Relaxed surfaces of WNb2O8 (Pmmn)

Miller indices refer to the conventional cell with roughly a = 20.6 Å, b = 3.8 Å, c = 4.0 Å. A slab's termination, or an adsorbate's site, needn't be the most stable one. Unless it was free, the lattice is the bulk crystal's, which may come from another functional.

A (001) slab (12 Nb, 48 O and 6 W atoms), relaxed in r2SCAN:
66
Lattice="3.7854 0 0 0 20.4739 0 0 0 26.8103" pbc="T T F"
O 2.839 1.317 7.235
O 2.839 8.92 7.235
O 0.946 15.355 7.309
Nb 2.839 1.362 8.927
Nb 2.839 8.875 8.927
W 0.946 15.355 8.991
O 2.839 3.322 9.181
O 2.839 6.915 9.181
O 0.946 0.758 9.262
O 0.946 9.479 9.262
O 2.839 11.139 9.259
O 0.946 13.413 9.269
O 2.839 15.355 9.297
O 0.946 17.298 9.269
O 2.839 19.572 9.259
O 0.946 5.118 9.438
W 2.839 5.118 9.723
Nb 0.946 11.585 9.727
Nb 0.946 19.126 9.727
O 2.839 1.354 11.303
O 2.839 8.883 11.303
O 2.839 5.118 11.444
O 0.946 15.355 11.361
O 0.946 11.595 11.466
O 0.946 19.116 11.466
Nb 2.839 1.36 13.057
Nb 2.839 8.877 13.057
W 0.946 15.355 13.086
O 2.839 15.355 13.33
O 0.946 0.822 13.367
O 2.839 3.242 13.375
O 2.839 6.995 13.375
O 0.946 9.414 13.367
O 2.839 11.059 13.443
O 0.946 13.479 13.435
O 0.946 17.232 13.435
O 2.839 19.651 13.443
O 0.946 5.118 13.481
W 2.839 5.118 13.724
Nb 0.946 11.597 13.753
Nb 0.946 19.114 13.753
O 2.839 1.358 15.345
O 2.839 8.879 15.345
O 2.839 5.118 15.45
O 0.946 15.355 15.367
O 0.946 11.591 15.508
O 0.946 19.12 15.508
Nb 2.839 1.348 17.083
Nb 2.839 8.889 17.083
W 0.946 15.355 17.087
O 2.839 15.355 17.373
O 2.839 3.176 17.541
O 0.946 5.118 17.513
O 2.839 7.061 17.541
O 2.839 10.995 17.549
O 2.839 19.716 17.549
O 0.946 0.902 17.551
O 0.946 9.335 17.551
O 0.946 13.559 17.63
O 0.946 17.152 17.63
W 2.839 5.118 17.82
Nb 0.946 11.599 17.883
Nb 0.946 19.112 17.883
O 2.839 5.118 19.501
O 0.946 11.554 19.575
O 0.946 19.157 19.575

A (100) slab (4 Nb, 16 O and 2 W atoms), relaxed in r2SCAN:
22
Lattice="3.7854 0 0 0 3.9705 0 0 0 33.6013" pbc="T T F"
O 2.839 3.9 7.45
O 0.946 1.927 7.669
Nb 0.946 0.14 7.928
O 0.946 0.025 9.806
O 0.946 1.967 11.679
W 0.946 3.709 11.682
O 2.839 3.928 11.692
O 0.946 0.029 13.556
Nb 0.946 0.267 15.442
O 0.946 2.044 15.459
O 2.839 0.019 15.975
O 0.946 3.952 17.627
O 2.839 1.926 18.142
Nb 2.839 3.703 18.159
O 2.839 3.942 20.045
O 0.946 0.042 21.91
W 2.839 0.261 21.919
O 2.839 2.003 21.922
O 2.839 3.946 23.795
Nb 2.839 3.83 25.673
O 2.839 2.043 25.933
O 0.946 0.071 26.151

A (110) slab (24 Nb, 96 O and 12 W atoms), relaxed in r2SCAN with the first 48 atoms held:
132
Lattice="7.9411 0 0 0 20.8209 0 0 0 25.9469" pbc="T T F"
O 3.922 3.829 11.112
O 7.893 3.829 11.112
O 0.048 14.239 11.112
O 4.019 14.239 11.112
O 0.019 8.049 11.893
O 3.99 8.049 11.893
O 3.951 18.46 11.893
O 7.922 18.46 11.893
O 1.926 10.181 12.287
Nb 3.704 10.198 12.29
O 5.896 10.181 12.287
Nb 7.674 10.198 12.29
Nb 0.267 20.609 12.29
O 2.045 20.591 12.287
Nb 4.237 20.609 12.29
O 6.015 20.591 12.287
O 0.029 1.642 12.633
O 3.999 1.642 12.633
O 3.942 12.052 12.633
O 7.912 12.052 12.633
O 1.963 3.485 12.973
W 3.705 3.485 12.973
O 5.933 3.485 12.973
W 7.675 3.485 12.973
W 0.266 13.895 12.973
O 2.008 13.895 12.973
W 4.236 13.895 12.973
O 5.978 13.895 12.973
O 0.029 5.328 13.314
O 3.999 5.328 13.314
O 3.942 15.738 13.314
O 7.912 15.738 13.314
Nb 0.267 7.182 13.657
O 2.045 7.199 13.66
Nb 4.237 7.182 13.657
O 6.015 7.199 13.66
O 1.926 17.61 13.66
Nb 3.704 17.592 13.657
O 5.896 17.61 13.66
Nb 7.674 17.592 13.657
O 3.951 9.33 14.054
O 7.922 9.33 14.054
O 0.019 19.741 14.054
O 3.99 19.741 14.054
O 3.922 3.141 14.835
O 7.893 3.141 14.835
O 0.048 13.551 14.835
O 4.019 13.551 14.835
O 3.971 4.392 7.417
O -0.001 14.802 7.417
O 1.938 0.436 8.109
O 5.916 0.447 8.129
O 2.033 10.846 8.109
O 5.995 10.857 8.129
O 0.081 8.816 8.166
O 4.015 8.859 8.196
O 3.889 19.226 8.166
O 7.897 19.27 8.196
Nb 0.169 0.299 8.516
Nb 3.802 10.71 8.516
Nb 4.146 0.343 8.57
O 7.923 2.423 8.582
Nb 7.766 10.753 8.57
O 3.988 12.834 8.582
O 3.892 2.194 8.947
O 0.079 12.604 8.947
O 1.881 4.143 9.127
W 3.674 4.103 9.072
W 0.297 14.514 9.072
O 2.09 14.554 9.127
O 5.976 4.134 9.22
O 0.026 5.957 9.207
O 5.935 14.545 9.22
O 3.945 16.367 9.207
W 7.722 4.078 9.353
W 4.19 14.488 9.353
O 3.971 6.007 9.556
O -0.001 16.417 9.556
Nb 0.21 7.829 9.767
Nb 3.761 18.24 9.767
Nb 4.186 7.796 9.865
O 1.999 7.905 9.939
O 5.989 7.884 9.932
Nb 7.726 18.207 9.865
O 1.972 18.316 9.939
O 5.922 18.294 9.932
O 7.874 10.08 10.304
O 3.91 10.28 10.303
O 4.038 20.491 10.304
O 0.06 20.69 10.303
O 4.031 7.1 15.644
O 0.067 7.3 15.643
O 7.881 17.511 15.644
O 3.904 17.71 15.643
O 1.952 9.496 16.015
O 5.942 9.475 16.008
O 2.019 19.906 16.015
O 5.97 19.885 16.008
Nb 3.755 9.584 16.082
Nb 0.215 19.994 16.082
Nb 7.732 9.55 16.18
Nb 4.18 19.961 16.18
O 0.001 0.963 16.391
O 3.97 11.373 16.391
W 3.751 2.892 16.594
W 0.219 13.302 16.594
O 3.996 1.013 16.74
O 2.006 2.835 16.726
O 7.915 11.423 16.74
O 1.965 13.245 16.726
O 5.852 2.826 16.82
O 6.06 13.237 16.82
W 7.644 2.866 16.875
W 4.267 13.276 16.875
O 7.862 4.776 17
O 4.049 15.186 17
O 3.953 4.546 17.365
Nb 0.175 6.626 17.377
Nb 4.139 6.67 17.43
O 0.018 14.957 17.365
Nb 3.795 17.037 17.377
Nb 7.772 17.081 17.43
O 1.946 6.522 17.818
O 5.908 6.534 17.838
O 3.926 8.521 17.751
O 7.86 8.564 17.781
O 2.025 16.933 17.818
O 6.003 16.944 17.838
O 0.044 18.931 17.751
O 4.052 18.975 17.781
O 0.001 2.577 18.53
O 3.97 12.988 18.53

A (101) slab (12 Nb, 48 O and 6 W atoms), relaxed in r2SCAN:
66
Lattice="3.7854 0 0 0 20.8554 0 0 0 28.4667" pbc="T T F"
O 0.946 16.056 7.266
O 2.839 20.423 8.317
O 2.839 9.746 8.428
W 0.946 16.297 8.933
O 0.946 18.26 8.905
Nb 0.946 20.101 8.872
O 2.839 16.355 9.224
O 0.946 14.458 9.519
O 2.839 2.32 9.964
O 2.839 12.288 10.016
Nb 2.839 10.021 10.101
O 0.946 10.665 10.323
Nb 0.946 12.793 10.402
O 0.946 20.592 10.538
O 2.839 8.173 10.746
O 0.946 16.794 11.219
O 2.839 4.701 11.425
O 0.946 6.509 11.419
Nb 2.839 2.726 11.621
W 2.839 6.542 11.679
O 0.946 2.263 12.079
O 0.946 13.223 12.084
O 2.839 0.663 12.429
O 2.839 10.585 12.409
Nb 0.946 0.2 12.812
O 0.946 19.128 12.788
W 0.946 17.238 12.89
O 2.839 17.279 13.127
O 2.839 6.871 13.37
O 0.946 15.485 13.664
O 2.839 3.323 13.922
Nb 2.839 10.921 14.133
O 2.839 13.135 14.117
Nb 0.946 13.714 14.333
O 0.946 11.5 14.35
O 0.946 0.457 14.544
O 2.839 9.15 14.803
O 0.946 17.764 15.097
O 0.946 7.356 15.34
W 2.839 7.397 15.577
Nb 2.839 3.58 15.655
O 2.839 5.507 15.678
O 0.946 3.117 16.038
O 0.946 14.05 16.058
O 2.839 1.517 16.387
O 2.839 11.412 16.383
Nb 0.946 1.054 16.845
W 0.946 18.093 16.788
O 2.839 18.126 17.047
O 0.946 19.934 17.041
O 2.839 7.841 17.247
O 0.946 16.462 17.72
O 2.839 4.043 17.929
Nb 2.839 11.842 18.065
O 2.839 13.97 18.144
Nb 0.946 14.614 18.366
O 0.946 1.459 18.502
O 0.946 12.347 18.45
O 2.839 10.177 18.947
O 0.946 8.28 19.243
W 2.839 8.338 19.533
Nb 2.839 4.534 19.595
O 2.839 6.374 19.562
O 0.946 14.889 20.038
O 0.946 4.212 20.149
O 2.839 8.579 21.201
